Relaxed surfaces of AlLi2In4Se4As3 (I-4m2)

Miller indices refer to the conventional cell with roughly a = 4.2 Å, c = 41.5 Å. A slab's termination, or an adsorbate's site, needn't be the most stable one. Unless it was free, the lattice is the bulk crystal's, which may come from another functional.

A (001) slab (2 Al, 6 As, 8 In, 4 Li and 8 Se atoms), relaxed in r2SCAN+rVV10 with the first 16 atoms held:
28
Lattice="5.8884 0 0 0 5.8884 0 0 0 35.2315" pbc="T T F"
Li 0 0 12.671
Li 2.944 2.944 12.671
Se 1.472 1.472 14.091
Se 4.416 4.416 14.091
In 2.944 0 15.658
In 0 2.944 15.658
As 4.416 1.472 17.224
As 1.472 4.416 17.224
In 0 0 18.794
In 2.944 2.944 18.794
As 1.472 1.472 20.366
As 4.416 4.416 20.366
In 2.944 0 21.938
In 0 2.944 21.938
As 4.416 1.472 23.508
As 1.472 4.416 23.508
Li 0 0 7.807
Se 1.59 1.589 8.589
Se 4.299 4.299 8.589
Al 2.944 0 9.914
Al 0 2.944 9.913
Se 4.431 1.458 11.23
Se 1.458 4.43 11.23
In 0 0 25.079
In 2.944 2.944 25.079
Se 1.605 1.339 26.661
Se 4.283 4.55 26.661
Li 0 2.944 27.398

A (1 1 14) slab (5 Al, 15 As, 20 In, 10 Li and 20 Se atoms), relaxed in r2SCAN+rVV10 with the first 14 atoms held:
70
Lattice="5.8884 0 0 0 29.3462 0 0 0 23.1531" pbc="T T F"
Se 4.416 10.636 11.448
Li 0 12.695 11.412
Se 4.416 14.741 11.362
In 0 16.889 11.414
As 4.416 19.038 11.466
In 0 21.189 11.52
Al 0 8.67 11.577
As 4.416 23.343 11.577
In 0 25.496 11.633
In 0 0.45 11.739
Li 0 4.644 11.741
Se 4.416 6.703 11.705
As 4.416 27.647 11.687
Se 4.416 2.599 11.791
As 4.153 23.384 6.937
As 4.203 27.642 7.038
As 4.247 2.53 7.143
Se 4.297 19.024 7.117
Se 4.401 6.644 7.289
Se 4.643 14.518 7.288
Li 5.611 16.789 7.488
Se 4.24 10.629 7.57
Li 5.734 8.607 7.745
In 5.421 21.269 7.674
In 5.476 25.497 7.713
In 5.517 0.4 7.83
In 5.597 4.59 7.95
Al 5.472 12.573 8.078
Li 2.994 14.703 9.179
Se 1.484 16.796 9.254
In 2.903 18.943 9.322
In 2.983 23.341 9.333
Li 3.119 6.687 9.443
Se 1.542 12.571 9.424
As 1.494 21.167 9.36
In 3.023 27.643 9.415
In 3.067 2.559 9.513
As 1.497 25.494 9.475
As 1.518 0.426 9.602
Se 1.461 8.616 9.638
Al 2.897 10.541 9.561
Se 1.567 4.679 9.731
Se 1.567 12.66 13.423
Se 1.461 8.724 13.515
Al 2.897 6.798 13.592
In 3.067 14.78 13.64
As 1.518 16.914 13.551
Se 1.542 4.768 13.729
Li 3.119 10.653 13.71
In 3.023 19.042 13.738
As 1.497 21.192 13.678
In 2.983 23.344 13.82
As 1.494 25.518 13.793
In 2.903 27.743 13.831
Se 1.484 0.544 13.899
Li 2.994 2.636 13.974
Al 5.472 4.766 15.075
In 5.597 12.75 15.203
In 5.517 16.94 15.323
Li 5.734 8.732 15.408
In 5.476 21.188 15.44
In 5.421 25.417 15.479
Se 4.24 6.71 15.583
Li 5.611 0.55 15.665
Se 4.643 2.822 15.865
Se 4.401 10.695 15.864
As 4.247 14.81 16.01
Se 4.297 27.661 16.036
As 4.203 19.043 16.115
As 4.153 23.301 16.217

A (001) slab (1 Al, 3 As, 4 In, 2 Li and 4 Se atoms), relaxed in r2SCAN+rVV10 with the first 7 atoms held:
14
Lattice="4.1637 0 0 0 4.1637 0 0 0 33.791" pbc="T T F"
Se 2.082 0 12.651
In 0 0 14.217
As 0 2.082 15.784
In 2.082 2.082 17.353
As 2.082 0 18.926
In 0 0 20.498
As 0 2.082 22.067
Se 2.082 0 7.153
Al 0 0 8.449
Se 0 2.082 9.81
Li 2.082 2.082 11.149
In 2.082 2.082 23.617
Se 2.082 0 25.288
Li 0 0 26.431

A (101) slab (3 Al, 9 As, 12 In, 6 Li and 12 Se atoms), relaxed in r2SCAN+rVV10 with the first 14 atoms held:
42
Lattice="4.1637 0 0 -2.0819 20.9949 0 0 0 26.3306" pbc="T T F"
In 0 5.296 11.313
As 2.082 6.855 11.469
In 0 11.546 11.936
As 2.082 13.108 12.092
Li 0 17.639 12.543
Se 2.082 19.072 12.686
Li 2.082 2.117 13.089
Se 0 3.531 13.229
In 2.082 8.21 13.696
As 0 9.775 13.852
In 2.082 14.46 14.319
Se 0 16.019 14.474
Al 2.082 20.169 14.887
Se 2.082 0.478 15.017
As 2.082 7.522 7.01
As 2.082 13.697 7.58
In 0 6.161 7.682
In 0 12.31 8.187
Se 2.082 19.612 8.68
Li 0 18.401 8.802
Se 0 3.967 9.035
Li 2.082 2.495 9.1
In 2.082 8.597 9.447
As 0 10.173 9.681
In 2.082 14.805 9.996
Se 0 16.326 10.317
Al 2.082 20.585 10.75
Se 2.082 0.931 10.978
In 0 4.694 15.565
As 2.082 6.344 15.633
In 0 10.946 16.247
As 2.082 12.598 16.228
Li 0 17.48 16.767
Se 2.082 18.944 16.919
Li 2.082 1.942 17.093
Se 0 2.999 17.513
In 2.082 8.14 17.495
In 2.082 14.396 18.039
Al 0 0.091 18.121
As 0 9.426 18.393
Se 0 15.674 18.838
Se 2.082 0.379 19.283

A (118) slab (8 Al, 24 As, 32 In, 16 Li and 32 Se atoms), relaxed in r2SCAN+rVV10 with the first 46 atoms held:
112
Lattice="11.7768 0 0 2.9442 23.9822 0 0 0 24.599" pbc="T T F"
Se 4.416 20.672 10.374
Se 10.305 20.672 10.374
Se 4.416 2.911 10.501
Se 10.305 2.911 10.501
In 2.944 11.915 10.507
In 8.833 11.915 10.507
Li 5.888 18.695 10.949
Li 11.777 18.695 10.949
As 1.472 9.822 11.017
As 7.36 9.822 11.017
Li 5.888 0.95 11.085
Li 11.777 0.95 11.085
In 2.944 7.73 11.527
In 8.833 7.73 11.527
Se 4.416 16.734 11.534
Se 10.305 16.734 11.534
Se 7.36 22.955 11.66
Se 13.249 22.955 11.66
As 1.472 5.64 12.039
As 7.36 5.64 12.039
In 5.888 14.647 12.047
In 11.777 14.647 12.047
Al 2.944 21.091 12.3
Al 8.833 21.091 12.3
In 2.944 3.552 12.552
In 8.833 3.552 12.552
As 4.416 12.559 12.56
As 10.305 12.559 12.56
Se 7.36 19.227 12.939
Se 13.249 19.227 12.939
Se 1.472 1.465 13.065
Se 7.36 1.465 13.065
In 5.888 10.469 13.072
In 11.777 10.469 13.072
Li 2.944 17.249 13.514
Li 8.833 17.249 13.514
As 4.416 8.377 13.582
As 10.305 8.377 13.582
Li 5.888 23.486 13.65
Li 11.777 23.486 13.65
In 5.888 6.284 14.092
In 11.777 6.284 14.092
Se 7.36 15.288 14.098
Se 13.249 15.288 14.098
Se 4.416 21.509 14.225
Se 10.305 21.509 14.225
In 3.196 5.997 6.792
In 9.078 5.994 6.795
As 5.147 16.132 7.517
As 10.964 16.163 7.527
Li 13.157 19.522 7.524
Se 1.153 4.438 7.814
Se 7.065 4.427 7.819
Se 6.929 21.351 7.885
Se 13.081 21.948 7.997
As 4.165 11.475 8.138
As 10.044 11.484 8.133
In 5.569 13.655 8.394
In 11.411 13.687 8.387
Se 6.796 17.579 8.565
Li 8.995 22.268 8.595
Se 12.691 17.457 8.718
Li 8.43 2.589 8.818
Li 2.52 2.689 8.857
Se 1.556 0.196 9.224
Se 7.383 0.341 9.15
As 4.221 7.204 9.278
As 10.106 7.213 9.276
In 5.448 9.506 9.271
In 11.337 9.517 9.268
In 3.176 16.026 9.331
In 8.933 16.17 9.343
Al 3.013 22.415 9.478
Al 6.124 22.417 9.673
Al 11.616 22.565 9.831
In 5.819 5.171 9.924
In 11.693 5.175 9.936
As 13.363 14.044 10.033
As 7.501 14.06 10.044
As 10.445 4.139 14.555
As 4.531 4.155 14.565
In 2.874 13.025 14.675
In 8.751 13.029 14.663
Al 5.727 19.616 14.768
Al 12.013 19.765 14.926
Al 8.901 19.767 15.121
In 11.877 2.028 15.255
In 6.121 2.174 15.268
In 2.505 8.682 15.332
In 8.392 8.694 15.326
As 7.161 10.995 15.321
As 13.054 10.987 15.323
Se 4.439 17.857 15.448
Se 10.388 18.004 15.376
Li 11.352 15.512 15.741
Li 5.484 15.609 15.781
Se 3.86 0.742 15.881
Se 9.74 0.62 16.034
Li 3.107 19.912 16.005
In 2.578 4.511 16.212
In 8.513 4.545 16.205
As 1.212 6.714 16.467
As 7.11 6.725 16.46
Se 7.192 20.233 16.602
Se 12.819 20.832 16.713
Se 4.119 13.77 16.78
Se 9.982 13.765 16.788
As 2.131 2.035 17.071
As 8.093 2.068 17.083
Li 7.268 22.659 17.076
In 6.136 12.209 17.807
In 12.029 12.211 17.807
